Relaxed structures: In0.5Al0.0625Ga0.4375As/In0.3125Al0.6875As on InP(001)

Each layer is strained to the substrate's lattice, and an alloy is one quasirandom cell.

A superlattice of the two layers (Al16As48Ga9In23), relaxed in r2SCAN:
96
Lattice="8.3226 0 0 0 8.3226 0 0 0 34.6339" pbc="T T T"
Ga 4.112 4.206 0.747
In 0.051 8.278 0.728
In 0.041 4.199 0.779
In 4.118 8.289 0.78
As 6.124 4.166 2.135
As 6.259 0.005 2.245
As 2.193 4.268 2.272
As 2.07 8.213 2.382
In 6.207 6.21 3.749
In 2.114 2.113 3.766
In 6.199 2.122 3.752
Ga 2.121 6.205 3.771
As 0.102 6.134 5.155
As 8.316 2.19 5.266
As 4.062 6.243 5.268
As 4.159 2.075 5.377
Ga 0.035 4.197 6.643
Ga 4.133 4.19 6.657
In 0.029 8.291 6.652
Ga 4.124 8.29 6.672
As 6.248 4.27 7.948
As 2.082 4.165 8.051
As 6.135 8.218 8.056
As 2.182 0.005 8.157
In 6.213 2.117 9.448
Ga 2.112 6.213 9.446
Al 6.212 6.209 9.436
Ga 2.117 2.119 9.46
As 8.32 6.252 10.723
As 0.109 2.066 10.841
As 4.163 6.131 10.827
As 4.057 2.191 10.945
In 0.031 4.198 12.325
Ga 4.119 4.202 12.345
In 4.129 8.285 12.327
In 0.047 8.279 12.374
As 6.141 4.163 13.723
As 2.172 4.266 13.835
As 6.226 0.004 13.853
As 2.114 8.211 13.967
In 2.124 2.118 15.344
Ga 2.128 6.194 15.345
In 6.2 6.201 15.348
In 6.191 2.127 15.352
As 0.112 6.206 16.72
As 0.001 2.1 16.836
As 4.05 6.131 16.863
As 4.152 2.186 16.979
In 0.053 8.279 18.303
In 0.045 4.193 18.364
Al 4.114 4.193 18.373
In 4.115 8.286 18.353
As 6.147 4.278 19.748
As 6.258 8.213 19.813
As 2.176 4.162 19.903
As 2.069 0 19.969
In 6.232 2.098 21.21
Al 6.231 6.23 21.215
Al 2.092 2.093 21.272
Al 2.092 6.231 21.268
As 4.186 6.244 22.598
As 8.299 6.229 22.579
As 0.082 2.087 22.688
As 4.079 2.079 22.706
Al 4.171 4.191 23.977
Al 8.314 4.188 23.975
Al 4.17 8.292 23.981
Al 8.313 8.29 23.979
As 6.244 4.16 25.34
As 2.079 4.27 25.268
As 2.089 8.215 25.289
As 6.23 0 25.36
In 2.097 2.092 26.718
Al 6.228 2.092 26.718
Al 2.093 6.23 26.714
Al 6.23 6.23 26.71
As 0.006 6.252 28.007
As 8.221 2.066 28.122
As 4.154 6.146 28.074
As 4.265 2.176 28.188
In 0 4.195 29.605
Al 4.167 4.195 29.584
In 0 8.284 29.65
In 4.165 8.289 29.592
As 6.137 4.274 31.035
As 2.189 4.164 31.063
As 2.11 0.004 31.201
As 6.217 8.221 31.175
Al 2.118 2.123 32.478
In 6.201 2.127 32.537
Al 2.115 6.207 32.469
Al 6.204 6.203 32.522
As 0.012 6.212 33.757
As 0.125 2.101 33.878
As 4.142 6.155 33.884
As 4.029 2.177 34.004
